Relaxed structures: Fm-3m VN(100) on Pmc21 ScAlN2(100) [wurtzite (11-20)]

10 cells of VN(100) on 3 of ScAlN2(100), with [011] along [010]; the film is strained by +2.1% and +2.0% in the plane and −0.9% along its normal. The learned potential PET-MAD placed the film on the substrate, for up to three pairs of terminations. DFT then relaxed up to 6 Å on each side of the interface, with the rest of the substrate held and the rest of the film rigid, and the same atoms of each slab alone.

The interface (36 Al, 132 N, 36 Sc and 60 V atoms), relaxed in r2SCAN+rVV10:
264
Lattice="0 5.9155 0 -14.8017 0 0 0 0 44.8" pbc="T T F"
Sc -12.368 1.011 7.209
Sc -7.434 1.011 7.209
Sc -2.5 1.011 7.209
Sc -9.901 4.91 7.21
Sc -4.967 4.91 7.21
Sc -0.033 4.91 7.21
N -10.26 0.983 7.344
N -5.326 0.983 7.344
N -0.392 0.983 7.344
N -12.723 4.938 7.344
N -7.79 4.938 7.344
N -2.856 4.938 7.344
N -12.85 2.125 8.846
N -7.916 2.125 8.846
N -2.982 2.125 8.846
N -10.38 3.794 8.847
N -5.446 3.794 8.847
N -0.512 3.794 8.847
Al -14.75 1.985 8.889
Al -9.816 1.985 8.889
Al -4.882 1.985 8.889
Al -12.28 3.933 8.888
Al -7.347 3.933 8.888
Al -2.413 3.933 8.888
Sc -12.347 1.039 10.549
Sc -7.414 1.039 10.549
Sc -2.48 1.039 10.549
N -10.181 1.086 10.575
N -5.247 1.086 10.575
N -0.313 1.086 10.575
N -12.648 4.832 10.575
N -7.714 4.832 10.575
N -2.78 4.832 10.575
Sc -9.878 4.878 10.551
Sc -4.944 4.878 10.551
Sc -0.01 4.878 10.551
Al -14.71 2.013 12.213
Al -9.776 2.013 12.213
Al -4.842 2.013 12.213
N -12.831 2.132 12.213
N -7.897 2.132 12.213
N -2.964 2.132 12.213
N -10.364 3.784 12.213
N -5.431 3.784 12.213
N -0.497 3.784 12.213
Al -12.243 3.903 12.213
Al -7.309 3.903 12.213
Al -2.375 3.903 12.213
Sc -12.338 1.038 13.874
Sc -7.404 1.038 13.874
Sc -2.47 1.038 13.874
N -10.176 1.085 13.874
N -5.242 1.085 13.874
N -0.308 1.085 13.874
N -12.643 4.83 13.874
N -7.709 4.83 13.874
N -2.775 4.83 13.874
Sc -9.871 4.878 13.874
Sc -4.937 4.878 13.874
Sc -0.003 4.878 13.874
Al -14.71 2.013 15.535
Al -9.776 2.013 15.535
Al -4.842 2.013 15.535
N -12.831 2.132 15.535
N -7.897 2.132 15.535
N -2.964 2.132 15.535
N -10.364 3.784 15.535
N -5.431 3.784 15.535
N -0.497 3.784 15.535
Al -12.243 3.903 15.535
Al -7.309 3.903 15.535
Al -2.375 3.903 15.535
Sc -12.338 1.038 17.196
Sc -7.404 1.038 17.196
Sc -2.47 1.038 17.196
N -10.176 1.085 17.196
N -5.242 1.085 17.196
N -0.308 1.085 17.196
N -12.643 4.83 17.196
N -7.709 4.83 17.196
N -2.775 4.83 17.196
Sc -9.871 4.878 17.196
Sc -4.937 4.878 17.196
Sc -0.003 4.878 17.196
Al -14.71 2.013 18.856
Al -9.776 2.013 18.856
Al -4.842 2.013 18.856
N -12.831 2.132 18.856
N -7.897 2.132 18.856
N -2.964 2.132 18.856
N -10.364 3.784 18.856
N -5.431 3.784 18.856
N -0.497 3.784 18.856
Al -12.243 3.903 18.856
Al -7.309 3.903 18.856
Al -2.375 3.903 18.856
Sc -12.338 1.038 20.517
Sc -7.404 1.038 20.517
Sc -2.47 1.038 20.517
N -10.176 1.085 20.517
N -5.242 1.085 20.517
N -0.308 1.085 20.517
N -12.643 4.83 20.517
N -7.709 4.83 20.517
N -2.775 4.83 20.517
Sc -9.871 4.878 20.517
Sc -4.937 4.878 20.517
Sc -0.003 4.878 20.517
Al -4.828 2.038 22.144
N -2.972 2.128 22.122
N -5.513 3.742 22.081
Al -7.359 3.894 22.143
Al -2.381 3.872 22.078
Al -9.811 1.946 22.227
Al -14.689 2.027 22.153
N -7.912 2.101 22.228
N -0.505 3.798 22.223
Al -12.233 3.99 22.222
N -12.778 2.167 22.255
N -10.311 3.806 22.286
N -3.059 4.896 23.445
Sc -5.099 4.971 23.633
Sc -2.455 0.933 23.702
N -0.321 0.992 23.666
N -10.153 0.864 23.842
N -7.5 4.96 23.83
N -12.796 5.062 23.757
N -5.135 1.173 23.891
Sc -7.364 1.185 23.966
Sc -0.168 4.79 24.01
Sc -12.57 1.231 24.051
Sc -9.808 4.695 24.077
Al -2.999 4.328 25.228
Al -9.817 1.917 25.337
N -2.45 2.555 25.293
N -11.034 3.234 25.302
N -5.053 3.754 25.332
Al -12.632 4.02 25.273
Al -0.702 1.762 25.423
Al -4.34 2.037 25.356
N -8.113 2.6 25.352
N -14.143 3.017 25.371
Al -6.957 3.989 25.375
N -1.74 5.71 25.569
N -9.719 1.427 27.223
N -3.997 1.598 27.241
N -12.642 4.552 27.169
N -12.472 1.509 27.265
N -6.816 4.44 27.254
N -6.655 1.427 27.377
N -0.666 1.463 27.4
V -11.121 3.252 27.448
N -9.628 4.506 27.435
N -3.588 4.554 27.358
V -1.944 5.615 27.368
V -8.121 2.59 27.462
V -2.42 2.813 27.525
V -13.905 2.893 27.461
V -5.122 3.358 27.512
V -11.185 0.008 27.581
V -5.344 0.044 27.606
N -0.653 4.371 27.639
V -8.2 5.908 27.619
V -13.91 0.115 27.657
V -12.684 1.475 29.314
V -9.513 1.489 29.326
V -3.74 1.65 29.319
V -12.463 4.343 29.321
N -11.088 0.025 29.438
N -2.193 0.027 29.414
V -6.687 1.484 29.403
N -11.072 2.877 29.44
V -3.563 4.366 29.4
V -6.57 4.488 29.368
N -5.127 0.063 29.468
V -0.521 1.473 29.5
N -2.152 2.88 29.505
N -14.023 3.013 29.488
N -8.118 2.997 29.456
N -5.203 3.001 29.472
V -9.664 4.36 29.48
N -14.018 5.814 29.508
N -8.13 5.877 29.477
V -0.861 4.407 29.616
N -12.493 1.533 31.425
N -9.6 1.457 31.431
V -2.211 5.719 31.417
V -13.958 0.096 31.494
V -7.989 0.127 31.518
V -5.294 0.088 31.529
N -3.669 1.478 31.452
N -0.773 1.451 31.494
N -6.707 1.599 31.467
V -14.001 2.726 31.505
V -5.203 2.815 31.514
V -10.859 3.021 31.487
V -8.371 3.045 31.495
V -2.237 3.149 31.511
N -12.519 4.429 31.454
N -3.792 4.446 31.461
N -6.675 4.46 31.457
N -9.614 4.611 31.48
V -11.236 0.077 31.56
N -0.611 4.409 31.551
N -14.029 0.003 33.482
N -11.068 0.003 33.482
N -8.108 0.003 33.482
N -5.148 0.003 33.482
N -2.187 0.003 33.482
V -12.549 1.482 33.482
V -9.588 1.482 33.482
V -6.628 1.482 33.482
V -3.667 1.482 33.482
V -0.707 1.482 33.482
N -14.029 2.961 33.482
N -11.068 2.961 33.482
N -8.108 2.961 33.482
N -5.148 2.961 33.482
N -2.187 2.961 33.482
V -12.549 4.44 33.482
V -9.588 4.44 33.482
V -6.628 4.44 33.482
V -3.667 4.44 33.482
V -0.707 4.44 33.482
N -12.539 1.485 35.503
N -9.579 1.485 35.503
N -6.619 1.485 35.503
N -3.658 1.485 35.503
N -0.698 1.485 35.503
N -12.539 4.443 35.503
N -9.579 4.443 35.503
N -6.619 4.443 35.503
N -3.658 4.443 35.503
N -0.698 4.443 35.503
V -14.02 0.005 35.585
V -11.06 0.005 35.585
V -8.099 0.005 35.585
V -5.139 0.005 35.585
V -2.179 0.005 35.585
V -14.02 2.963 35.585
V -11.06 2.963 35.585
V -8.099 2.963 35.585
V -5.139 2.963 35.585
V -2.179 2.963 35.585
V -12.545 1.485 37.383
V -9.584 1.485 37.383
V -6.624 1.485 37.383
V -3.664 1.485 37.383
V -0.703 1.485 37.383
V -12.545 4.442 37.383
V -9.584 4.442 37.383
V -6.624 4.442 37.383
V -3.664 4.442 37.383
V -0.703 4.442 37.383
N -14.021 0.008 37.609
N -11.06 0.008 37.609
N -8.1 0.008 37.609
N -5.14 0.008 37.609
N -2.179 0.008 37.609
N -14.021 2.966 37.609
N -11.06 2.966 37.609
N -8.1 2.966 37.609
N -5.14 2.966 37.609
N -2.179 2.966 37.609

The strained slab of Fm-3m VN(100) alone (60 N and 60 V atoms), relaxed in r2SCAN+rVV10:
120
Lattice="0 5.9155 0 -14.8017 0 0 0 0 24" pbc="T T F"
N -12.596 1.341 6.82
N -12.446 4.259 6.786
N -3.561 4.551 6.821
N -6.517 4.659 6.817
N -3.698 1.622 6.934
N -6.625 1.695 6.909
N -0.591 4.356 6.855
N -9.658 1.441 7.004
N -0.697 1.424 6.979
N -9.486 4.497 6.982
V -8.117 0.036 7.147
V -5.223 0.369 7.136
V -11.196 2.693 7.118
V -14.015 2.909 7.107
V -4.992 3.252 7.097
V -13.801 5.691 7.11
V -1.992 5.701 7.1
V -11.114 5.807 7.147
V -2.24 2.961 7.162
V -7.894 3.246 7.153
V -12.411 1.542 8.904
V -12.542 4.354 8.894
V -3.534 4.426 8.904
V -6.758 4.483 8.879
N -2.256 0.058 8.995
N -8.061 0.156 8.999
V -0.705 1.303 8.966
V -3.85 1.549 9.015
V -6.395 1.581 8.98
N -14.04 2.928 8.98
N -8.081 2.915 9.044
N -2.14 2.929 9.041
N -10.995 3.05 8.998
N -5.132 3.14 9.014
V -9.369 4.497 9.049
V -0.738 4.546 8.951
N -13.949 5.902 9
N -11.034 5.882 9.03
N -5.123 5.887 9.013
V -9.65 1.557 9.083
N -0.636 1.383 11.011
N -12.525 1.547 10.987
N -6.602 1.518 11.042
N -3.665 1.568 11.034
V -1.943 2.948 11.045
N -12.539 4.282 10.983
N -9.605 4.497 11.042
N -6.652 4.464 10.99
N -3.561 4.506 11.003
N -0.649 4.509 11.007
V -8.032 5.884 10.984
V -2.195 0.13 11.084
N -9.602 1.363 11.059
V -14.173 2.91 11.092
V -10.91 2.913 11.077
V -8.305 2.934 11.055
V -5.104 3.273 11.104
V -13.739 5.857 11.108
V -11.329 5.853 11.091
V -5.116 5.912 11.075
N -14.008 0.027 13.035
N -11.047 0.027 13.035
N -8.087 0.027 13.035
N -5.127 0.027 13.035
N -2.166 0.027 13.035
V -12.527 1.506 13.035
V -9.567 1.506 13.035
V -6.607 1.506 13.035
V -3.646 1.506 13.035
V -0.686 1.506 13.035
N -14.008 2.985 13.035
N -11.047 2.985 13.035
N -8.087 2.985 13.035
N -5.127 2.985 13.035
N -2.166 2.985 13.035
V -12.527 4.464 13.035
V -9.567 4.464 13.035
V -6.607 4.464 13.035
V -3.646 4.464 13.035
V -0.686 4.464 13.035
V -13.999 0.029 15.139
V -11.039 0.029 15.139
V -8.078 0.029 15.139
V -5.118 0.029 15.139
V -2.158 0.029 15.139
N -12.518 1.509 15.056
N -9.558 1.509 15.056
N -6.598 1.509 15.056
N -3.637 1.509 15.056
N -0.677 1.509 15.056
V -13.999 2.987 15.139
V -11.039 2.987 15.139
V -8.078 2.987 15.139
V -5.118 2.987 15.139
V -2.158 2.987 15.139
N -12.518 4.467 15.056
N -9.558 4.467 15.056
N -6.598 4.467 15.056
N -3.637 4.467 15.056
N -0.677 4.467 15.056
V -12.524 1.509 16.937
V -9.563 1.509 16.937
V -6.603 1.509 16.937
V -3.643 1.509 16.937
V -0.682 1.509 16.937
V -12.524 4.467 16.937
V -9.563 4.467 16.937
V -6.603 4.467 16.937
V -3.643 4.467 16.937
V -0.682 4.467 16.937
N -14 0.033 17.163
N -11.039 0.033 17.163
N -8.079 0.033 17.163
N -5.119 0.033 17.163
N -2.158 0.033 17.163
N -14 2.99 17.163
N -11.039 2.99 17.163
N -8.079 2.99 17.163
N -5.119 2.99 17.163
N -2.158 2.99 17.163

The interface (36 Al, 132 N, 36 Sc and 60 V atoms), relaxed in r2SCAN+rVV10:
264
Lattice="0 5.9155 0 -14.8017 0 0 0 0 44.8" pbc="T T F"
N -12.884 2.082 7.096
N -7.95 2.082 7.096
N -3.016 2.082 7.096
N -10.417 3.836 7.096
N -5.483 3.836 7.096
N -0.549 3.836 7.096
Al -14.636 2.229 7.404
Al -9.702 2.229 7.404
Al -4.768 2.229 7.404
Al -12.168 3.689 7.405
Al -7.235 3.689 7.405
Al -2.301 3.689 7.405
Sc -12.347 1.004 8.713
Sc -7.413 1.004 8.713
Sc -2.479 1.004 8.713
Sc -9.879 4.914 8.714
Sc -4.945 4.914 8.714
Sc -0.011 4.914 8.714
N -10.203 1.103 8.8
N -5.269 1.103 8.8
N -0.335 1.103 8.8
N -12.669 4.816 8.799
N -7.736 4.816 8.799
N -2.802 4.816 8.799
N -12.831 2.114 10.402
N -7.897 2.114 10.402
N -2.963 2.114 10.402
N -10.364 3.802 10.402
N -5.431 3.802 10.402
N -0.497 3.802 10.402
Al -14.714 2.025 10.454
Al -9.78 2.025 10.454
Al -4.846 2.025 10.454
Al -12.247 3.891 10.453
Al -7.314 3.891 10.453
Al -2.38 3.891 10.453
Sc -12.338 1.038 12.081
Sc -7.404 1.038 12.081
Sc -2.47 1.038 12.081
N -10.176 1.085 12.081
N -5.242 1.085 12.081
N -0.308 1.085 12.081
N -12.643 4.83 12.081
N -7.709 4.83 12.081
N -2.775 4.83 12.081
Sc -9.871 4.878 12.081
Sc -4.937 4.878 12.081
Sc -0.003 4.878 12.081
Al -14.71 2.013 13.742
Al -9.776 2.013 13.742
Al -4.842 2.013 13.742
N -12.831 2.132 13.742
N -7.897 2.132 13.742
N -2.964 2.132 13.742
N -10.364 3.784 13.742
N -5.431 3.784 13.742
N -0.497 3.784 13.742
Al -12.243 3.903 13.742
Al -7.309 3.903 13.742
Al -2.375 3.903 13.742
Sc -12.338 1.038 15.403
Sc -7.404 1.038 15.403
Sc -2.47 1.038 15.403
N -10.176 1.085 15.403
N -5.242 1.085 15.403
N -0.308 1.085 15.403
N -12.643 4.83 15.403
N -7.709 4.83 15.403
N -2.775 4.83 15.403
Sc -9.871 4.878 15.403
Sc -4.937 4.878 15.403
Sc -0.003 4.878 15.403
Al -14.71 2.013 17.064
Al -9.776 2.013 17.064
Al -4.842 2.013 17.064
N -12.831 2.132 17.064
N -7.897 2.132 17.064
N -2.964 2.132 17.064
N -10.364 3.784 17.064
N -5.431 3.784 17.064
N -0.497 3.784 17.064
Al -12.243 3.903 17.064
Al -7.309 3.903 17.064
Al -2.375 3.903 17.064
Sc -12.338 1.038 18.725
Sc -7.404 1.038 18.725
Sc -2.47 1.038 18.725
N -10.176 1.085 18.725
N -5.242 1.085 18.725
N -0.308 1.085 18.725
N -12.643 4.83 18.725
N -7.709 4.83 18.725
N -2.775 4.83 18.725
Sc -9.871 4.878 18.725
Sc -4.937 4.878 18.725
Sc -0.003 4.878 18.725
Al -14.71 2.013 20.386
Al -9.776 2.013 20.386
Al -4.842 2.013 20.386
N -12.831 2.132 20.386
N -7.897 2.132 20.386
N -2.964 2.132 20.386
N -10.364 3.784 20.386
N -5.431 3.784 20.386
N -0.497 3.784 20.386
Al -12.243 3.903 20.386
Al -7.309 3.903 20.386
Al -2.375 3.903 20.386
Sc -12.402 1.018 22.04
Sc -7.33 1.028 22.027
N -10.25 1.071 21.962
N -12.741 4.844 21.954
N -7.699 4.849 21.993
Sc -9.83 4.921 21.986
N -5.183 1.088 22.081
Sc -2.525 1.076 22.119
N -0.338 1.119 22.073
N -2.731 4.82 22.088
Sc -4.893 4.857 22.09
Sc -0.12 4.883 22.094
Al -9.791 2.024 23.526
Al -12.232 3.931 23.511
N -7.924 2.115 23.626
N -10.364 3.78 23.579
Al -7.333 3.866 23.589
Al -14.697 2.053 23.733
N -12.818 2.189 23.701
Al -4.885 2.051 23.77
N -5.474 3.828 23.779
N -2.999 2.094 23.895
N -0.495 3.837 23.875
Al -2.403 3.898 23.853
N -10.083 1.05 25.139
N -7.88 4.801 25.141
N -12.398 5.032 25.062
N -0.196 1.016 25.306
Sc -12.186 1.156 25.335
N -5.659 1.168 25.331
Sc -10.238 4.856 25.281
N -3.078 4.919 25.291
Sc -7.932 1.048 25.403
Sc -14.4 4.923 25.437
Sc -2.256 0.878 25.46
Sc -5.069 4.946 25.537
V -7.78 4.293 26.848
V -5.756 1.622 27.069
N -7.65 2.438 27.191
N -1.874 2.91 27.448
N -4.701 3.084 27.386
N -13.899 3.207 27.41
V -0.128 1.572 27.474
N -11.045 3.082 27.489
N -4.751 0.127 27.632
N -1.937 0.11 27.633
N -13.881 5.891 27.602
N -8.284 5.896 27.634
N -11.1 0.201 27.677
V -9.577 1.686 27.662
V -3.29 4.392 27.665
V -12.454 4.509 27.813
V -3.313 1.648 27.875
V -12.49 1.74 27.91
V -0.725 4.423 27.857
V -9.857 4.573 27.967
V -8.03 2.84 29.238
N -6.435 1.552 29.523
V -2.092 3.102 29.527
V -5.096 3.194 29.549
N -6.503 4.441 29.465
V -5.107 0.049 29.591
V -13.924 0.141 29.623
N -0.541 1.617 29.563
V -13.947 3.071 29.605
N -3.511 4.56 29.638
V -7.746 5.886 29.639
V -1.903 0.17 29.666
N -9.411 1.497 29.657
N -3.492 1.591 29.7
V -10.853 2.954 29.658
N -9.394 4.442 29.729
N -0.554 4.532 29.716
N -12.414 4.552 29.715
V -10.993 0.257 29.761
N -12.456 1.63 29.764
N -7.906 0.089 31.647
V -6.243 1.495 31.618
N -2.092 2.927 31.609
N -7.852 2.98 31.559
N -4.986 3.092 31.61
V -6.566 4.425 31.625
N -4.989 5.819 31.641
N -14.017 0.093 31.676
N -10.785 0.119 31.704
N -2.044 0.113 31.68
V -12.433 1.37 31.749
V -3.774 1.491 31.691
V -0.608 1.667 31.717
V -9.367 1.807 31.726
N -13.901 3.044 31.679
N -10.938 3.067 31.687
V -9.331 4.404 31.704
V -3.319 4.454 31.685
V -12.41 4.794 31.706
V -0.731 4.406 31.773
V -13.875 0.097 33.669
V -10.915 0.097 33.669
V -7.955 0.097 33.669
V -4.994 0.097 33.669
V -2.034 0.097 33.669
N -12.395 1.575 33.669
N -9.435 1.575 33.669
N -6.475 1.575 33.669
N -3.514 1.575 33.669
N -0.554 1.575 33.669
V -13.875 3.054 33.669
V -10.915 3.054 33.669
V -7.955 3.054 33.669
V -4.994 3.054 33.669
V -2.034 3.054 33.669
N -12.395 4.533 33.669
N -9.435 4.533 33.669
N -6.475 4.533 33.669
N -3.514 4.533 33.669
N -0.554 4.533 33.669
N -13.866 0.1 35.69
N -10.906 0.1 35.69
N -7.946 0.1 35.69
N -4.985 0.1 35.69
N -2.025 0.1 35.69
N -13.866 3.057 35.69
N -10.906 3.057 35.69
N -7.946 3.057 35.69
N -4.985 3.057 35.69
N -2.025 3.057 35.69
V -12.386 1.577 35.772
V -9.426 1.577 35.772
V -6.466 1.577 35.772
V -3.506 1.577 35.772
V -0.545 1.577 35.772
V -12.386 4.535 35.772
V -9.426 4.535 35.772
V -6.466 4.535 35.772
V -3.506 4.535 35.772
V -0.545 4.535 35.772
V -13.872 0.099 37.57
V -10.911 0.099 37.57
V -7.951 0.099 37.57
V -4.991 0.099 37.57
V -2.03 0.099 37.57
V -13.872 3.057 37.57
V -10.911 3.057 37.57
V -7.951 3.057 37.57
V -4.991 3.057 37.57
V -2.03 3.057 37.57
N -12.387 1.581 37.796
N -9.427 1.581 37.796
N -6.467 1.581 37.796
N -3.506 1.581 37.796
N -0.546 1.581 37.796
N -12.387 4.538 37.796
N -9.427 4.538 37.796
N -6.467 4.538 37.796
N -3.506 4.538 37.796
N -0.546 4.538 37.796
